Relaxed surfaces of TlSn2F5 (P21/m)

Miller indices refer to the conventional cell with roughly a = 7.4 Å, b = 4.2 Å, c = 9.9 Å, beta = 90.3°. A slab's termination, or an adsorbate's site, needn't be the most stable one. Unless it was free, the lattice is the bulk crystal's, which may come from another functional.

A (010) slab (30 F, 12 Sn and 6 Tl atoms), relaxed in r2SCAN+rVV10 with the first 16 atoms held:
48
Lattice="7.244 0 0 0.1336 10.0126 0 0 0 25.0701" pbc="T T F"
Tl 5.495 0.13 11.468
F 0.741 1.445 11.468
F 3.122 3.009 11.468
F 5.81 3.088 11.468
Sn 0.733 3.509 11.468
Sn 3.391 6.646 11.468
F 5.763 6.902 11.468
F 3.211 8.685 11.468
F 4.167 1.328 13.602
F 1.614 3.111 13.602
Sn 3.986 3.367 13.602
Sn 6.645 6.504 13.602
F 1.568 6.924 13.602
F 4.256 7.003 13.602
F 6.636 8.568 13.602
Tl 1.882 9.883 13.602
F 0.817 1.419 7.032
F 3.428 8.908 7.239
Tl 5.584 0.299 7.253
Sn 0.872 3.413 7.295
F 5.758 7.225 7.297
Sn 3.434 6.906 7.368
F 2.992 3.035 7.826
F 5.919 3.06 7.831
F 1.587 7.237 8.517
Sn 6.715 6.748 9.126
Tl 1.917 0.182 9.298
F 0.858 2.988 9.328
F 4.179 7.142 9.342
F 6.712 8.77 9.341
F 4.461 1.435 9.412
Sn 4.449 3.478 9.391
F 0.666 1.242 15.729
F 3.198 2.87 15.729
Sn 2.928 6.534 15.679
F 6.52 7.025 15.742
F 2.917 8.577 15.658
Tl 5.461 9.83 15.772
Sn 0.663 3.265 15.944
F 5.791 2.776 16.554
F 1.459 6.953 17.24
F 4.386 6.978 17.244
Sn 3.944 3.106 17.702
F 3.949 1.105 17.831
F 1.62 2.788 17.773
Sn 6.506 6.599 17.775
Tl 1.794 9.714 17.818
F 6.56 8.593 18.038

A (001) slab (20 F, 8 Sn and 4 Tl atoms), relaxed in r2SCAN+rVV10 with the first 14 atoms held:
32
Lattice="4.268 0 0 0 7.244 0 0 0 31.4301" pbc="T T F"
F 1.067 4.167 12.037
F 3.201 0.741 12.153
F 3.201 3.122 13.718
F 1.067 1.614 13.82
F 3.201 5.81 13.797
Sn 1.067 3.986 14.076
Sn 3.201 0.733 14.217
Sn 1.067 6.645 17.213
Sn 3.201 3.391 17.354
F 1.067 1.568 17.633
F 3.201 5.763 17.611
F 1.067 4.256 17.712
F 1.067 6.636 19.277
F 3.201 3.211 19.393
Sn 1.067 6.526 7.333
Sn 3.201 3.339 7.41
F 1.067 4.102 7.766
F 3.201 5.601 7.751
F 1.067 1.358 7.857
F 3.201 3.11 9.411
F 1.067 6.423 9.355
Tl 1.067 1.755 10.603
Tl 3.201 5.493 10.914
Tl 1.067 1.885 20.516
Tl 3.201 5.623 20.827
F 1.067 4.268 22.019
F 3.201 0.955 22.075
F 3.201 6.019 23.573
F 1.067 1.777 23.679
F 3.201 3.276 23.664
Sn 1.067 4.039 24.02
Sn 3.201 0.852 24.097

A (011) slab (30 F, 12 Sn and 6 Tl atoms), relaxed in r2SCAN+rVV10 with the first 16 atoms held:
48
Lattice="7.244 0 0 0.1336 10.8843 0 0 0 25.6069" pbc="T T F"
F 4.167 2.477 11.126
Sn 3.391 8.205 11.248
F 5.763 8.441 11.349
F 1.614 4.117 11.825
Sn 3.986 4.353 11.926
F 3.211 10.081 12.048
Tl 5.495 0.538 12.62
F 0.741 1.747 13.135
Sn 6.645 7.238 13.156
F 1.568 7.625 13.321
F 4.256 7.697 13.352
F 3.122 3.187 13.749
F 5.81 3.259 13.78
Sn 0.733 3.646 13.944
F 6.636 9.137 13.965
Tl 1.882 10.346 14.481
F 3.908 3.996 7.227
Sn 3.316 9.925 7.492
F 5.635 10.248 7.551
F 1.538 5.655 8.014
Sn 3.812 5.792 8.04
F 3.16 0.912 8.206
Tl 5.435 2.221 8.476
F 1.471 9.766 8.678
F 5.764 5.2 9.007
Sn 6.624 9.093 9.033
F 0.5 3.402 9.416
F 4.071 9.339 9.411
F 3.209 4.858 9.844
Sn 0.546 5.364 9.84
F 6.615 10.828 10.06
Tl 1.707 1.335 10.544
F 4.153 0.821 14.871
Sn 3.015 6.544 14.994
F 5.964 6.892 15.298
F 1.309 2.33 15.697
Sn 4.308 2.628 15.8
F 3.142 8.442 15.783
F 1.259 6.637 16.304
Tl 5.543 9.748 16.345
F 6.12 1.616 16.584
Sn 6.266 5.875 17.072
F 4.186 6.33 17.102
F 0.977 10.566 17.138
F 3.083 1.4 17.307
Sn 0.94 1.683 17.631
F 6.592 7.654 17.994
Tl 1.961 8.278 18.108

A (010) slab (50 F, 20 Sn and 10 Tl atoms), relaxed in r2SCAN+rVV10 with the first 32 atoms held:
80
Lattice="7.244 0 0 0.1336 10.0126 0 0 0 33.6062" pbc="T T F"
F 4.167 1.328 13.602
F 1.614 3.111 13.602
Sn 3.986 3.367 13.602
Sn 6.645 6.504 13.602
F 1.568 6.924 13.602
F 4.256 7.003 13.602
F 6.636 8.568 13.602
Tl 1.882 9.883 13.602
Tl 5.495 0.13 15.736
F 0.741 1.445 15.736
F 3.122 3.009 15.736
F 5.81 3.088 15.736
Sn 0.733 3.509 15.736
Sn 3.391 6.646 15.736
F 5.763 6.902 15.736
F 3.211 8.685 15.736
F 4.167 1.328 17.87
F 1.614 3.111 17.87
Sn 3.986 3.367 17.87
Sn 6.645 6.504 17.87
F 1.568 6.924 17.87
F 4.256 7.003 17.87
F 6.636 8.568 17.87
Tl 1.882 9.883 17.87
Tl 5.495 0.13 20.004
F 0.741 1.445 20.004
F 3.122 3.009 20.004
F 5.81 3.088 20.004
Sn 0.733 3.509 20.004
Sn 3.391 6.646 20.004
F 5.763 6.902 20.004
F 3.211 8.685 20.004
F 1.008 1.276 7.103
Tl 5.572 0.462 7.189
Sn 1.319 3.258 7.235
F 5.804 7.234 7.208
F 3.509 8.935 7.167
Sn 3.48 6.931 7.287
F 3.375 2.786 7.354
F 6.297 2.978 8.181
F 1.492 7.329 8.227
Sn 6.767 6.819 9.003
Tl 2.002 0.049 9.281
F 1.581 2.982 9.305
Sn 4.61 3.438 9.344
F 4.12 7.171 9.265
F 6.679 8.829 9.286
F 4.429 1.387 9.407
F 5.911 3.042 11.057
Sn 0.96 3.495 11.374
Tl 5.584 0.163 11.494
F 0.825 1.475 11.502
F 5.645 6.97 11.484
F 3.166 2.986 11.572
Sn 3.522 6.686 11.573
F 3.277 8.691 11.556
Sn 3.856 3.326 22.033
F 4.212 7.027 22.034
F 4.1 1.322 22.051
F 1.732 3.042 22.122
F 6.553 8.538 22.105
Tl 1.793 9.85 22.112
Sn 6.418 6.518 22.232
F 1.466 6.971 22.549
F 2.949 8.626 24.199
F 0.698 1.184 24.32
F 3.258 2.841 24.341
Sn 2.768 6.575 24.263
F 5.796 7.031 24.301
Tl 5.375 9.964 24.325
Sn 0.611 3.194 24.603
F 5.885 2.684 25.379
F 1.08 7.034 25.426
Sn 3.898 3.081 26.319
F 4.003 7.227 26.252
F 3.869 1.078 26.439
F 1.574 2.779 26.398
Sn 6.058 6.755 26.371
Tl 1.805 9.551 26.417
F 6.37 8.737 26.503
